Relaxed structures from a DFT study of an extra F atom in amorphous TiN

They can include metastable forms, forms that only their symmetry keeps from distorting, and reference structures, such as a clean host or a free molecule. Many lattices were held, and may come from another functional. Learned potentials proposed many of the starting structures, and made any amorphous part.

A cell of the glass with one added F atom (1 F, 60 N and 60 Ti atoms), relaxed in r2SCAN:
121
Lattice="11.0382 0.2259 -0.02 0.2262 10.638 0.0944 -0.0245 0.095 10.9159" pbc="T T T"
Ti 9.259 7.78 0.237
Ti 6.365 4.519 0.337
N 7.287 8.84 0.27
Ti 5.446 9.941 0.341
N 3.598 0.629 0.397
N 10.139 5.881 0.542
N 2.196 4.042 0.556
Ti 3.181 7.81 0.704
N 1.594 8.874 0.739
N 9.721 9.698 0.654
Ti 1.787 0.143 0.918
Ti 10.061 1.009 0.854
N 5.118 2.974 0.921
Ti 1.29 5.73 0.908
N 10.643 3.028 1.208
Ti 6.409 7.247 1.194
N 7.841 3.888 1.51
Ti 3.815 4.469 1.625
N 4.826 8.406 1.727
N 2.898 6.32 2.001
Ti 11.145 9.045 1.962
Ti 7.938 10.025 2.009
Ti 6.667 2.314 2.142
N 5.565 5.46 2.114
Ti 4.089 1.566 2.195
N 5.907 0.375 2.342
N 8.489 1.282 2.346
Ti 1.301 3.219 2.329
N 0.415 0.037 2.413
N 8.024 6.951 2.392
Ti 9.955 6.24 2.502
Ti 9.332 3.074 2.579
N 0.721 5.037 2.752
N 3.238 3.332 3.079
Ti 7.324 5.154 3.087
Ti 4.471 6.824 3.142
N 10.941 7.792 3.434
Ti 5.091 9.555 3.379
Ti 9.903 0.432 3.624
Ti 1.611 6.649 3.675
N 8.831 9.587 3.719
N 9.227 4.627 3.797
N 2.76 8.386 3.816
N 3.447 0.595 3.865
N 0.576 2.393 4.087
N 6.75 3.023 4.108
Ti 7.54 8.057 4.092
Ti 4.962 3.884 4.159
Ti 7.204 0.82 4.262
Ti 2.044 10.109 4.303
Ti 0.086 4.311 4.574
Ti 2.623 2.464 4.704
N 5.572 7.957 4.686
N 3.927 5.826 4.915
N 8.917 1.535 5.109
Ti 10.164 8.696 5.132
N 11.187 10.474 5.237
N 1.153 5.851 5.324
F 9.553 6.583 5.259
Ti 8.44 3.537 5.354
Ti 3.693 8.153 5.541
N 4.47 2.582 5.633
Ti 10.752 1.954 5.716
Ti 5.727 6.131 5.658
Ti 4.208 0.446 5.787
N 8.398 8.569 6.112
N 2.698 9.85 6.135
N 6.268 0.499 6.242
N 2.163 3.536 6.287
N 10.273 4.03 6.334
Ti 6.269 2.577 6.436
Ti 6.433 8.982 6.431
Ti 2.735 5.568 6.542
N 7.144 4.598 6.629
Ti 7.967 6.56 6.66
Ti 10.897 6.217 6.772
N 11.164 8.213 6.934
Ti 8.212 0.354 7.022
Ti 0.77 9.907 7.075
N 3.144 7.457 7.345
N 0.622 1.337 7.465
Ti 3.69 2.911 7.526
N 6.195 7.021 7.541
N 8.353 2.269 7.587
Ti 0.803 3.41 7.69
N 3.675 0.747 7.813
Ti 8.909 4.218 7.983
N 4.054 4.955 8.04
Ti 3.523 9.367 7.982
N 9.261 6.248 8.064
Ti 9.433 8.443 8.138
N 1.181 5.438 8.15
Ti 5.595 0.221 8.284
N 5.503 2.696 8.333
N 7.494 9.573 8.319
Ti 6.065 4.871 8.411
N 9.973 10.368 8.466
Ti 1.425 7.483 8.554
Ti 1.915 0.922 8.858
Ti 10.037 1.64 8.89
Ti 4.347 6.836 8.872
N 1.825 9.505 8.865
Ti 7.237 2.31 9.247
N 2.452 2.827 9.166
N 10.443 3.712 9.265
Ti 6.649 8.068 9.339
Ti 2.546 4.832 9.465
Ti 10.589 5.865 9.53
N 4.887 9.033 9.478
N 7.572 4.263 9.608
N 10.745 7.871 9.705
Ti 0.195 9.535 10.042
N 6.119 0.84 10.143
Ti 8.235 10.404 10.064
Ti 4.541 2.147 10.229
N 2.745 6.714 10.158
N 5.952 6.389 10.284
N 0.521 0.908 10.38
N 8.695 1.784 10.463
Ti 0.847 2.933 10.555
Ti 9.083 3.765 10.831

A cell of the glass after its guest was taken out (60 N and 60 Ti atoms), relaxed in r2SCAN:
120
Lattice="11.0382 0.2259 -0.02 0.2262 10.638 0.0944 -0.0245 0.095 10.9159" pbc="T T T"
N 7.283 8.857 0.244
Ti 9.236 7.777 0.277
Ti 5.437 9.928 0.3
N 3.612 0.637 0.423
Ti 6.381 4.525 0.362
N 10.154 5.874 0.549
N 2.206 4.033 0.552
Ti 3.176 7.803 0.7
N 1.597 8.878 0.729
N 9.732 9.69 0.672
Ti 1.794 0.137 0.917
Ti 10.064 1.016 0.873
N 5.169 2.956 0.93
Ti 1.287 5.732 0.913
N 10.646 3.027 1.228
Ti 6.41 7.258 1.17
N 7.872 3.923 1.548
Ti 3.824 4.471 1.605
N 4.821 8.415 1.718
N 2.913 6.311 1.996
Ti 11.165 9.024 1.979
Ti 7.956 10.054 1.988
N 5.575 5.461 2.117
Ti 4.133 1.576 2.202
Ti 6.708 2.333 2.178
Ti 1.315 3.22 2.329
N 8.06 6.978 2.293
N 5.945 0.396 2.369
N 8.528 1.32 2.37
Ti 9.975 6.257 2.527
N 0.653 10.664 2.51
Ti 9.366 3.123 2.632
N 0.739 5.032 2.764
N 3.255 3.332 3.067
Ti 7.36 5.214 3.102
Ti 4.481 6.824 3.122
Ti 5.124 9.56 3.367
N 10.9 7.772 3.497
Ti 9.941 0.48 3.63
Ti 1.635 6.643 3.674
N 8.808 9.634 3.735
N 3.462 0.583 3.846
N 2.718 8.404 3.803
N 9.26 4.762 3.87
N 0.551 2.349 4.067
N 6.816 3.028 4.108
Ti 5.013 3.849 4.128
Ti 7.558 8.051 4.053
Ti 7.254 0.746 4.296
Ti 2.045 10.133 4.312
Ti 0.138 4.304 4.591
Ti 2.629 2.462 4.69
N 5.579 7.932 4.671
N 3.834 5.89 4.885
Ti 10.173 8.731 5.094
N 8.922 1.55 5.169
N 1.068 5.884 5.335
N 11.184 10.497 5.262
Ti 8.439 3.599 5.382
Ti 3.685 8.16 5.516
N 4.476 2.59 5.618
Ti 5.646 6.098 5.642
Ti 10.757 1.971 5.729
Ti 4.216 0.448 5.775
N 8.445 8.197 5.962
N 2.702 9.86 6.125
N 6.277 0.498 6.237
N 2.128 3.544 6.248
N 10.28 4.04 6.355
Ti 6.467 8.98 6.377
Ti 6.257 2.574 6.458
Ti 2.697 5.593 6.526
N 7.086 4.552 6.654
Ti 7.879 6.464 6.726
Ti 10.865 6.184 6.791
N 11.137 8.198 6.918
Ti 8.236 0.441 7.037
Ti 0.711 9.898 7.108
N 3.105 7.469 7.322
N 0.621 1.345 7.482
Ti 3.677 2.929 7.505
N 6.155 7 7.533
N 8.355 2.295 7.629
Ti 0.8 3.414 7.699
N 3.68 0.743 7.799
Ti 8.9 4.203 8.034
N 4.025 4.968 7.99
Ti 3.504 9.368 7.962
N 1.144 5.447 8.145
N 9.23 6.236 8.066
Ti 9.432 8.418 8.117
N 7.521 9.537 8.236
N 5.484 2.71 8.344
Ti 5.831 10.823 8.362
Ti 6.027 4.842 8.451
N 9.972 10.366 8.454
Ti 1.408 7.488 8.55
Ti 4.336 6.85 8.833
Ti 1.922 0.925 8.852
Ti 10.045 1.641 8.919
N 1.818 9.505 8.866
N 2.454 2.828 9.159
Ti 7.223 2.302 9.276
N 10.441 3.71 9.284
Ti 6.653 8.053 9.318
N 4.89 9.03 9.448
Ti 2.541 4.836 9.461
N 7.566 4.254 9.637
Ti 10.571 5.87 9.557
N 10.714 7.873 9.698
Ti 0.19 9.529 10.05
Ti 8.249 10.381 10.027
N 6.1 0.825 10.118
N 2.74 6.718 10.143
Ti 4.531 2.174 10.224
N 5.954 6.39 10.272
N 0.53 0.904 10.392
N 8.686 1.778 10.487
Ti 0.85 2.935 10.564
Ti 9.084 3.761 10.86

A cell of the glass with one added F atom (1 F, 60 N and 60 Ti atoms), relaxed in r2SCAN:
121
Lattice="10.8722 -0.0837 -0.251 -0.084 10.8625 -0.0064 -0.2548 -0.0073 11.0238" pbc="T T T"
N 0.987 8.526 0.106
Ti 5.554 4.772 0.275
Ti 7.395 10.492 0.423
N 0.012 0.619 0.484
N 5.73 0.459 0.645
Ti 4.31 1.834 0.633
Ti 10.174 2.516 0.639
N 3.623 3.788 0.656
Ti 10.383 9.371 0.677
Ti 2.743 9.431 0.767
N 8.437 1.531 0.93
N 9.63 4.701 0.887
N 1.593 5.843 0.898
Ti 5.236 7.747 1.165
N 6.015 3.028 1.274
N 9.322 7.663 1.26
N 2.705 0.573 1.355
Ti 1.864 3.925 1.402
Ti 10.754 6.307 1.541
Ti 7.978 6.192 1.593
Ti 7.856 3.455 1.869
N 4.802 5.906 1.912
Ti 0.925 0.617 2.3
N 6.814 7.694 2.409
N 4.135 9.111 2.365
Ti 2.927 6.266 2.489
F 1.703 7.963 2.453
N 10.146 10.077 2.522
Ti 6.128 1.247 2.576
N 0.549 2.609 2.648
Ti 4.555 3.899 2.582
N 7.365 10.38 2.673
Ti 8.961 0.804 2.753
Ti 8.543 8.723 2.819
Ti 3.682 0.12 3.098
N 4.178 2.041 3.078
N 2.69 4.442 3.24
Ti 10.127 3.893 3.264
N 7.992 5.122 3.272
Ti 5.86 9.202 3.444
N 7.639 2.217 3.5
Ti 6.105 6.183 3.626
N -0.038 5.818 3.659
Ti 2.3 2.587 3.874
N 1.803 10.68 3.951
Ti 2.544 8.71 4.219
N 5.484 4.356 4.34
N 5.516 0.266 4.403
N 3.158 6.801 4.468
N 8.834 8.117 4.602
Ti -0.022 9.989 4.62
Ti 7.409 3.823 4.692
Ti 9.139 6.178 4.767
N 9.411 0.454 4.879
N 0.839 8.246 4.939
Ti 7.399 0.816 5.03
N 5.995 7.826 4.964
N 9.599 3.508 5.119
Ti 3.638 4.88 5.089
Ti 1.166 6.302 5.086
Ti 4.914 2.353 5.202
N 1.445 2.05 5.538
Ti 10.479 1.953 5.772
Ti 2.351 0.201 5.908
Ti 4.351 7.569 5.885
N 3.428 9.305 5.988
N 6.927 2.402 6.157
N 7.97 5.371 6.165
Ti 7.483 8.303 6.247
N 2.015 4.878 6.274
N 10.579 6.303 6.3
Ti 5.046 10.513 6.408
N 3.976 1.278 6.649
N 0.486 10.435 6.61
N 7.178 10.344 6.701
N 4.37 4.006 6.771
Ti 0.254 8.331 6.824
Ti 9.301 10.418 6.769
Ti 2.55 2.914 6.9
Ti 8.498 3.701 7.146
N 9.354 8.459 7.326
N 9.448 1.512 7.608
Ti 0.56 4.945 7.566
Ti 8.939 6.474 7.658
Ti 7.469 1.352 7.804
N 4.191 7.229 7.755
Ti 3.347 5.484 7.87
N 7.058 7.633 8.229
Ti 3.255 8.898 8.202
Ti 5.332 3.595 8.386
N 4.889 10.189 8.418
N 9.75 4.423 8.463
N 1.298 8.416 8.502
Ti 1.119 10.619 8.459
Ti 3.685 0.987 8.621
N 1.846 1.881 8.655
Ti 6.834 9.618 8.676
N 7.262 3.292 8.797
Ti -0.018 2.653 8.88
N 1.674 5.472 9.128
Ti 10.372 8.379 9.215
N 4.617 5.094 9.405
Ti 5.38 7.051 9.424
Ti 9.491 0.396 9.626
N 7.35 0.532 9.574
N 9.51 6.627 9.608
N 4.696 2.297 9.707
Ti 2.661 3.576 9.793
N 2.651 10.485 9.876
Ti 8.201 4.654 10.011
N 8.84 9.456 10.153
Ti 1.896 7.171 10.282
Ti 7.966 7.638 10.347
Ti 0.032 5.055 10.356
Ti 4.632 9.929 10.357
Ti 6.734 2.165 10.541
N 3.64 8.012 10.457
Ti 1.475 1.153 10.678
N 0.753 3.18 10.72
N 6.191 8.741 10.653
N 6.782 6.066 10.812

A cell of the glass after its guest was taken out (60 N and 60 Ti atoms), relaxed in r2SCAN:
120
Lattice="10.8722 -0.0837 -0.251 -0.084 10.8625 -0.0064 -0.2548 -0.0073 11.0238" pbc="T T T"
N 1.014 8.475 0.203
Ti 5.558 4.764 0.263
Ti 7.386 10.48 0.432
N 0.019 0.609 0.488
N 5.725 0.447 0.648
Ti 4.314 1.836 0.625
Ti 10.18 2.513 0.641
N 3.623 3.788 0.664
Ti 10.402 9.357 0.708
Ti 2.76 9.459 0.759
N 8.438 1.521 0.922
N 9.625 4.693 0.882
N 1.611 5.866 0.948
Ti 5.233 7.734 1.15
N 6.018 3.023 1.271
N 9.318 7.66 1.294
N 2.712 0.609 1.355
Ti 1.86 3.929 1.417
Ti 10.744 6.294 1.54
Ti 7.956 6.204 1.593
Ti 7.861 3.454 1.861
N 4.846 5.895 1.907
Ti 0.927 0.591 2.296
N 6.805 7.701 2.407
N 4.012 9.051 2.37
Ti 2.965 6.241 2.5
N 10.114 10.086 2.535
Ti 6.121 1.239 2.577
N 0.555 2.603 2.643
Ti 4.561 3.895 2.584
Ti 8.947 0.808 2.744
N 7.349 10.378 2.676
Ti 8.529 8.724 2.836
Ti 3.672 0.129 3.102
N 4.184 2.042 3.09
Ti 10.111 3.875 3.268
N 2.689 4.433 3.254
N 7.976 5.122 3.268
Ti 5.826 9.195 3.425
N 7.635 2.219 3.498
N -0.077 5.795 3.65
Ti 6.1 6.191 3.637
Ti 2.29 2.567 3.866
N 1.797 10.709 3.963
Ti 2.543 8.734 4.182
N 5.478 4.35 4.343
N 5.512 0.268 4.405
N 3.183 6.811 4.438
N 8.805 8.089 4.608
Ti -0.02 10.01 4.616
Ti 7.4 3.817 4.689
Ti 9.145 6.161 4.777
N 9.404 0.46 4.888
N 0.82 8.258 4.864
Ti 7.396 0.81 5.031
Ti 1.173 6.32 5.022
N 5.98 7.853 4.968
N 9.588 3.511 5.128
Ti 3.633 4.881 5.089
Ti 4.91 2.353 5.202
N 1.443 2.061 5.541
Ti 10.473 1.954 5.775
Ti 2.339 0.203 5.913
Ti 4.337 7.569 5.873
N 3.428 9.298 5.974
N 6.926 2.401 6.161
N 7.964 5.379 6.175
Ti 7.495 8.298 6.238
N 2.014 4.896 6.262
N 10.592 6.319 6.277
Ti 5.036 10.508 6.39
N 3.968 1.278 6.643
N 0.486 10.434 6.612
N 7.18 10.34 6.699
N 4.365 4.007 6.774
Ti 0.282 8.339 6.811
Ti 9.308 10.414 6.775
Ti 2.545 2.923 6.903
Ti 8.501 3.709 7.144
N 9.386 8.46 7.328
N 9.457 1.508 7.616
Ti 0.565 4.968 7.557
Ti 8.939 6.491 7.667
N 4.203 7.228 7.749
Ti 7.477 1.35 7.802
Ti 3.347 5.489 7.866
N 7.093 7.636 8.241
Ti 3.253 8.89 8.206
Ti 5.337 3.595 8.382
N 4.882 10.191 8.404
N 9.759 4.429 8.458
N 1.3 8.425 8.526
Ti 1.119 10.626 8.463
Ti 3.685 0.993 8.615
N 1.848 1.894 8.653
Ti 6.817 9.621 8.665
N 7.27 3.292 8.797
Ti -0.015 2.661 8.88
N 1.679 5.488 9.132
Ti 10.389 8.373 9.225
N 4.609 5.09 9.407
Ti 5.371 7.05 9.431
Ti 9.499 0.384 9.637
N 7.358 0.516 9.57
N 9.526 6.624 9.616
N 4.709 2.292 9.702
Ti 2.668 3.585 9.796
N 2.651 10.504 9.873
Ti 8.212 4.65 10.013
N 8.87 9.442 10.18
Ti 1.916 7.161 10.319
Ti 7.962 7.635 10.315
Ti 4.638 9.929 10.343
Ti 0.046 5.066 10.357
N 3.651 8.026 10.444
Ti 6.741 2.157 10.536
N 6.197 8.745 10.643
Ti 1.474 1.167 10.679
N 0.757 3.188 10.724
N 6.786 6.063 10.806

A cell of the glass after its guest was taken out (60 N and 60 Ti atoms), relaxed in r2SCAN:
120
Lattice="10.8722 -0.0837 -0.251 -0.084 10.8625 -0.0064 -0.2548 -0.0073 11.0238" pbc="T T T"
N 7.022 6.113 -0.154
Ti 5.57 4.78 0.281
N 0.961 8.444 0.27
Ti 7.377 10.52 0.408
N 0.002 0.629 0.47
N 5.702 0.458 0.636
Ti 10.21 2.524 0.639
Ti 4.276 1.845 0.661
N 3.598 3.811 0.674
N 9.384 4.435 0.679
Ti 10.337 9.435 0.653
Ti 2.751 9.36 0.847
N 8.393 1.581 0.92
N 1.565 5.871 0.97
Ti 5.327 7.705 1.126
N 5.983 3.02 1.287
N 9.39 7.677 1.255
N 2.718 0.548 1.36
Ti 1.841 3.965 1.437
Ti 8.145 6.151 1.598
Ti 7.846 3.412 1.852
N 4.886 5.891 1.922
Ti 0.35 6.993 1.988
Ti 0.932 0.599 2.305
N 6.884 7.68 2.395
N 4.103 9.044 2.385
Ti 3.024 6.278 2.511
N 10.122 10.124 2.518
Ti 6.112 1.222 2.577
N 0.536 2.611 2.636
Ti 4.561 3.894 2.601
Ti 8.95 0.834 2.734
N 7.351 10.39 2.659
Ti 8.549 8.746 2.809
Ti 3.682 0.108 3.115
N 4.164 2.038 3.113
Ti 10.099 3.921 3.298
N 2.694 4.45 3.265
N 8.053 5.081 3.263
Ti 5.858 9.169 3.424
N 7.601 2.212 3.507
N -0.087 5.841 3.605
Ti 6.178 6.172 3.593
Ti 2.284 2.582 3.874
N 1.791 10.679 3.954
Ti 2.509 8.674 4.101
N 5.504 4.349 4.339
N 5.518 0.243 4.401
N 3.198 6.8 4.457
N 8.84 8.149 4.601
Ti -0.044 9.977 4.604
Ti 7.42 3.83 4.718
Ti 9.159 6.209 4.748
N 0.809 8.231 4.848
N 9.4 0.461 4.878
Ti 7.399 0.809 5.028
Ti 1.173 6.287 5.008
N 5.999 7.806 4.955
N 9.608 3.5 5.125
Ti 3.65 4.878 5.103
Ti 4.922 2.367 5.219
N 1.453 2.036 5.546
Ti 10.478 1.933 5.767
Ti 2.332 0.171 5.906
Ti 4.34 7.58 5.873
N 3.438 9.303 5.949
N 7.99 5.374 6.149
N 6.926 2.396 6.157
N 2.022 4.878 6.27
N 10.604 6.3 6.261
Ti 7.469 8.289 6.264
Ti 5.034 10.509 6.396
N 3.964 1.27 6.645
N 0.474 10.409 6.597
N 7.182 10.331 6.699
N 4.375 4.003 6.777
Ti 0.273 8.323 6.809
Ti 9.3 10.395 6.773
Ti 2.546 2.915 6.906
Ti 8.499 3.674 7.153
N 9.372 8.424 7.327
N 9.449 1.515 7.605
Ti 0.573 4.95 7.568
Ti 8.981 6.424 7.614
Ti 7.467 1.333 7.8
N 4.159 7.234 7.755
Ti 3.337 5.491 7.878
N 6.986 7.624 8.169
Ti 3.226 8.897 8.214
Ti 5.319 3.604 8.396
N 4.888 10.189 8.416
N 9.758 4.427 8.464
N 1.275 8.41 8.549
Ti 1.105 10.606 8.461
Ti 3.679 0.988 8.615
N 1.839 1.873 8.656
Ti 6.862 9.608 8.689
N 7.25 3.268 8.812
Ti -0.01 2.656 8.868
N 1.666 5.482 9.163
Ti 10.356 8.326 9.222
N 4.64 5.118 9.403
Ti 5.398 7.072 9.375
Ti 9.507 0.383 9.587
N 7.349 0.543 9.576
N 9.41 6.609 9.61
N 4.662 2.306 9.723
Ti 2.622 3.572 9.815
N 2.636 10.465 9.852
Ti 8.134 4.741 9.971
N 8.824 9.467 10.111
Ti 1.902 7.15 10.339
Ti 4.608 9.929 10.347
Ti -0.011 5.079 10.384
Ti 6.645 2.147 10.519
Ti 7.984 7.679 10.462
N 3.639 8.02 10.491
N 6.193 8.762 10.623
Ti 1.483 1.128 10.682
N 0.741 3.191 10.733

A cell of the glass with one added F atom (1 F, 60 N and 60 Ti atoms), relaxed in r2SCAN:
121
Lattice="10.8722 -0.0837 -0.251 -0.084 10.8625 -0.0064 -0.2548 -0.0073 11.0238" pbc="T T T"
N 6.964 6.127 -0.107
N 0.839 8.437 0.139
N 10.856 0.533 0.202
Ti 5.513 4.78 0.302
Ti 7.37 10.543 0.418
Ti 10.184 2.504 0.598
Ti 10.265 9.448 0.619
N 5.678 0.493 0.658
Ti 4.203 1.854 0.748
N 3.584 3.834 0.692
N 9.405 4.456 0.806
N 8.382 1.587 0.93
N 1.528 5.817 0.881
Ti 2.669 9.123 1.084
N 9.346 7.632 1.228
Ti 5.327 7.71 1.206
N 5.944 3.024 1.329
N 2.73 0.348 1.358
Ti 1.821 3.949 1.433
Ti 8.091 6.146 1.614
Ti 7.781 3.392 1.852
Ti 0.302 6.942 1.874
N 4.848 5.898 1.985
Ti 0.933 0.611 2.284
N 4.277 9.099 2.444
Ti 2.962 6.311 2.549
N 6.907 7.654 2.474
N 1.809 7.982 2.464
N 10.176 10.09 2.534
Ti 6.098 1.228 2.604
N 0.463 2.568 2.63
Ti 4.52 3.895 2.621
Ti 8.966 0.823 2.719
Ti 8.53 8.811 2.658
N 7.341 10.407 2.714
Ti 10.058 4.018 3.044
Ti 3.704 0.09 3.14
N 4.102 2.023 3.08
N 2.653 4.436 3.274
N 7.996 5.043 3.263
N 7.635 2.188 3.509
Ti 5.907 9.17 3.516
N -0.032 5.86 3.612
Ti 6.137 6.163 3.653
Ti 2.238 2.563 3.899
N 1.823 10.755 3.983
Ti 2.493 8.677 4.174
N 5.503 0.252 4.446
N 5.459 4.337 4.372
N 3.178 6.811 4.537
F 8.827 7.839 4.462
Ti 0.052 10.121 4.636
Ti 7.347 3.748 4.706
Ti 9.219 5.768 4.831
N 9.393 0.443 4.885
N 0.754 8.304 4.949
Ti 7.381 0.799 5.033
N 6.042 7.756 5.022
N 9.604 3.687 5.097
Ti 3.602 4.874 5.116
Ti 1.138 6.339 5.069
Ti 4.869 2.353 5.22
N 1.377 2.05 5.573
Ti 10.396 2.046 5.717
Ti 4.345 7.604 5.933
Ti 2.361 0.212 5.96
N 3.444 9.337 6.03
N 6.921 2.381 6.162
N 1.987 4.885 6.276
N 7.896 5.369 6.253
N 10.588 6.287 6.295
Ti 7.321 8.279 6.5
Ti 5.034 10.548 6.472
N 0.464 10.432 6.619
N 3.954 1.307 6.694
N 4.339 4.032 6.796
Ti 0.231 8.345 6.831
N 7.149 10.353 6.764
Ti 9.272 10.423 6.792
Ti 2.51 2.924 6.91
Ti 8.417 3.678 7.207
N 9.258 8.415 7.15
N 9.394 1.556 7.58
Ti 0.535 4.914 7.566
Ti 9.023 6.375 7.597
Ti 7.422 1.344 7.821
N 4.085 7.265 7.811
Ti 3.286 5.501 7.894
Ti 3.187 8.962 8.195
N 6.854 7.671 8.257
Ti 5.264 3.637 8.427
N 9.716 4.403 8.477
N 1.248 8.402 8.528
N 4.857 10.244 8.511
Ti 1.061 10.622 8.464
Ti 3.655 1.022 8.647
N 1.808 1.883 8.675
N 7.184 3.298 8.829
Ti 6.79 9.666 8.788
Ti -0.049 2.638 8.873
N 1.618 5.469 9.143
Ti 10.3 8.317 9.217
N 4.573 5.142 9.437
Ti 5.283 7.106 9.464
Ti 9.477 0.385 9.561
N 7.341 0.592 9.618
N 9.319 6.608 9.599
N 4.611 2.352 9.771
Ti 2.606 3.563 9.835
N 2.591 10.444 9.771
Ti 8.112 4.738 10.031
N 8.767 9.454 10.021
Ti -0.034 5.054 10.341
Ti 1.849 7.156 10.278
Ti 4.485 9.96 10.449
Ti 6.571 2.169 10.539
Ti 7.912 7.703 10.481
N 3.572 7.995 10.64
Ti 1.507 1.077 10.7
N 0.721 3.179 10.732
N 6.108 8.788 10.682

A cell of the glass after its guest was taken out (60 N and 60 Ti atoms), relaxed in r2SCAN:
120
Lattice="10.8722 -0.0837 -0.251 -0.084 10.8625 -0.0064 -0.2548 -0.0073 11.0238" pbc="T T T"
N 6.98 6.151 -0.072
N 0.87 8.441 0.124
Ti 5.532 4.801 0.32
N -0.009 0.623 0.423
Ti 7.361 10.566 0.436
Ti 10.195 2.498 0.574
Ti 10.294 9.46 0.576
N 5.679 0.503 0.671
N 3.591 3.854 0.692
Ti 4.197 1.868 0.754
N 9.421 4.466 0.832
N 8.379 1.6 0.92
N 1.528 5.827 0.886
Ti 2.681 9.109 1.099
Ti 5.384 7.725 1.232
N 9.376 7.652 1.201
N 2.753 0.319 1.339
N 5.939 3.033 1.334
Ti 1.828 3.957 1.427
Ti 8.124 6.176 1.664
Ti 7.78 3.403 1.835
Ti 0.307 6.949 1.898
N 4.87 5.912 2.008
Ti 0.95 0.611 2.265
N 1.817 7.981 2.472
Ti 8.515 8.912 2.53
N 4.302 9.1 2.473
N 10.165 10.127 2.492
Ti 6.083 1.252 2.622
N 0.467 2.557 2.603
Ti 4.515 3.901 2.623
Ti 2.979 6.318 2.56
N 6.979 7.654 2.558
Ti 8.978 0.879 2.71
N 7.324 10.476 2.774
Ti 10.068 4.017 2.962
Ti 3.704 0.076 3.14
N 4.087 2.026 3.072
N 2.65 4.445 3.272
N 8.005 5.006 3.273
N 7.623 2.2 3.505
N -0.031 5.847 3.613
Ti 5.94 9.165 3.561
Ti 6.172 6.157 3.678
Ti 2.239 2.568 3.89
N 1.808 10.744 3.962
Ti 2.474 8.678 4.194
N 5.446 4.331 4.38
N 5.469 0.269 4.456
N 3.167 6.811 4.546
Ti 0.018 10.117 4.608
Ti 7.299 3.715 4.718
N 9.398 0.464 4.867
Ti 9.271 5.564 4.886
N 0.708 8.29 4.934
Ti 7.379 0.744 5.002
N 6.059 7.705 5.047
N 9.624 3.648 5.093
Ti 3.596 4.874 5.125
Ti 1.133 6.342 5.066
Ti 4.853 2.337 5.22
N 1.384 2.052 5.565
Ti 10.407 2.01 5.729
Ti 2.343 0.214 5.942
Ti 4.338 7.6 5.938
N 3.428 9.338 6.024
N 6.912 2.359 6.152
N 1.985 4.89 6.29
N 7.878 5.321 6.268
N 10.573 6.271 6.296
Ti 7.24 8.327 6.525
Ti 5.015 10.55 6.479
N 0.445 10.435 6.593
N 3.933 1.306 6.695
N 4.333 4.035 6.809
Ti 0.194 8.332 6.814
N 7.123 10.365 6.782
Ti 9.244 10.41 6.757
Ti 2.501 2.925 6.916
N 9.193 8.393 7.002
Ti 8.427 3.647 7.238
N 9.382 1.553 7.576
Ti 0.537 4.921 7.582
Ti 8.976 6.389 7.585
Ti 7.399 1.338 7.809
N 4.094 7.278 7.824
Ti 3.29 5.509 7.896
Ti 3.181 8.972 8.178
N 6.88 7.673 8.311
Ti 5.263 3.647 8.438
Ti 1.045 10.609 8.438
N 9.717 4.396 8.486
N 1.254 8.398 8.502
N 4.848 10.251 8.524
Ti 3.651 1.024 8.649
N 1.809 1.882 8.672
N 7.179 3.3 8.828
Ti 6.77 9.677 8.817
Ti -0.046 2.637 8.874
N 1.624 5.473 9.15
Ti 10.329 8.294 9.212
N 4.591 5.157 9.447
Ti 9.474 0.381 9.536
Ti 5.277 7.12 9.488
N 7.35 0.597 9.622
N 9.331 6.595 9.579
N 2.582 10.431 9.743
N 4.603 2.359 9.775
Ti 2.611 3.565 9.838
N 8.794 9.441 9.981
Ti 8.12 4.731 10.053
Ti -0.03 5.069 10.344
Ti 1.868 7.15 10.284
Ti 6.572 2.18 10.541
Ti 7.925 7.693 10.458
Ti 4.467 9.969 10.465
Ti 1.525 1.061 10.681
N 0.729 3.185 10.728
N 3.592 7.985 10.694
N 6.115 8.809 10.694
